Relaxed crystal structures

HfTe8 (P-31m), relaxed in r2SCAN+rVV10:
{"group": "P-31m", "cell": {"a": 7.25, "c": 6.616}, "sites": [["Hf", "1a", 0, 0, 0], ["Te", "2c", "1/3", "2/3", 0], ["Te", "6k", 0.3199, 0, 0.2626]]}

Te (R-3m), relaxed in r2SCAN+rVV10:
{"group": "R-3m", "cell": {"a": 4.414, "c": 5.66}, "sites": [["Te", "3a", 0, 0, 0]]}

Hf4Te9 (P-3m1), relaxed in r2SCAN+rVV10:
{"group": "P-3m1", "cell": {"a": 11.857, "c": 6.646}, "sites": [["Hf", "6g", 0.3311, 0, 0], ["Hf", "2d", "1/3", "2/3", -0.0037], ["Te", "6i", 0.1103, 0.2206, 0.2508], ["Te", "6i", 0.4433, 0.8866, 0.2626], ["Te", "6i", 0.7781, 0.5562, 0.2664]]}

HfTe (P4/nmm), relaxed in r2SCAN+rVV10:
{"group": "P4/nmm", "origin": 2, "cell": {"a": 3.707, "c": 7.201}, "sites": [["Hf", "2c", 0.25, 0.25, 0.8803], ["Te", "2c", 0.25, 0.25, 0.3013]]}

Hf5Te2 (I4/mmm), relaxed in r2SCAN+D4:
{"group": "I4/mmm", "cell": {"a": 3.74, "c": 24.49}, "sites": [["Hf", "2a", 0, 0, 0], ["Hf", "4e", 0, 0, 0.4389], ["Hf", "4e", 0, 0, 0.1337], ["Te", "4e", 0, 0, 0.3133]]}

Hf7Te8 (P4mm), relaxed in r2SCAN+D4:
{"group": "P4mm", "cell": {"a": 7.49, "c": 7.237}, "sites": [["Hf", "2c", 0.5, 0, 0.617], ["Hf", "1b", 0.5, 0.5, 0.6196], ["Hf", "4d", 0.2527, 0.2527, 0.3728], ["Te", "1a", 0, 0, 0.22], ["Te", "2c", 0.5, 0, 0.204], ["Te", "1b", 0.5, 0.5, 0.1911], ["Te", "4d", 0.2468, 0.2468, 0.773]]}

Hf15Te16 (I4mm), relaxed in r2SCAN+rVV10:
{"group": "I4mm", "cell": {"a": 10.495, "c": 14.443}, "sites": [["Hf", "8c", 0.2501, 0.2501, 0.3114], ["Hf", "4b", 0, 0.5, 0.313], ["Hf", "2a", 0, 0, 0.812], ["Hf", "8d", 0.2506, 0, 0.1921], ["Hf", "8d", 0.25, 0, 0.6925], ["Te", "2a", 0, 0, 0.11], ["Te", "8c", 0.2503, 0.2503, 0.1021], ["Te", "4b", 0, 0.5, 0.1008], ["Te", "2a", 0, 0, 0.6002], ["Te", "8d", 0.2479, 0, 0.3934], ["Te", "8d", 0.249, 0, 0.9032]]}

Hf8Te7 (I4mm), relaxed in r2SCAN+D4:
{"group": "I4mm", "cell": {"a": 7.311, "c": 15.058}, "sites": [["Hf", "8c", 0.2422, 0.2422, 0.3086], ["Hf", "2a", 0, 0, 0.1946], ["Hf", "4b", 0, 0.5, 0.1963], ["Hf", "2a", 0, 0, 0.6987], ["Te", "4b", 0, 0.5, 0.3996], ["Te", "2a", 0, 0, 0.8971], ["Te", "8c", 0.2519, 0.2519, 0.1043]]}

HfTe (R-3m), relaxed in r2SCAN+rVV10:
{"group": "R-3m", "cell": {"a": 3.726, "c": 27.22}, "sites": [["Hf", "6c", 0, 0, 0.1226], ["Te", "6c", 0, 0, 0.3888]]}

Hf2Te3 (P3m1), relaxed in r2SCAN+D4:
{"group": "P3m1", "cell": {"a": 3.851, "c": 10.667}, "sites": [["Hf", "1a", 0, 0, 0.3265], ["Hf", "1a", 0, 0, 0.6922], ["Te", "1b", "1/3", "2/3", 0.1622], ["Te", "1c", "2/3", "1/3", 0.5074], ["Te", "1c", "2/3", "1/3", 0.8582]]}

Hf5Te6 (P-3m1), relaxed in r2SCAN+rVV10:
{"group": "P-3m1", "cell": {"a": 3.758, "c": 22.383}, "sites": [["Hf", "1a", 0, 0, 0], ["Hf", "2c", 0, 0, 0.1716], ["Hf", "2c", 0, 0, 0.3467], ["Te", "2d", "1/3", "2/3", 0.0859], ["Te", "2d", "1/3", "2/3", 0.257], ["Te", "2d", "1/3", "2/3", 0.4276]]}

Hf2Te (C2/m), relaxed in r2SCAN+rVV10:
{"group": "C2/m", "cell": {"a": 15.341, "b": 3.699, "c": 9.894, "beta": 99.04}, "sites": [["Hf", "4i", 0.0786, 0, 0.126], ["Hf", "4i", 0.2485, 0, 0.8865], ["Hf", "4i", 0.0923, 0, 0.6023], ["Hf", "4i", 0.5902, 0, 0.8892], ["Te", "4i", 0.74, 0, 0.6627], ["Te", "4i", 0.4493, 0, 0.6435]]}
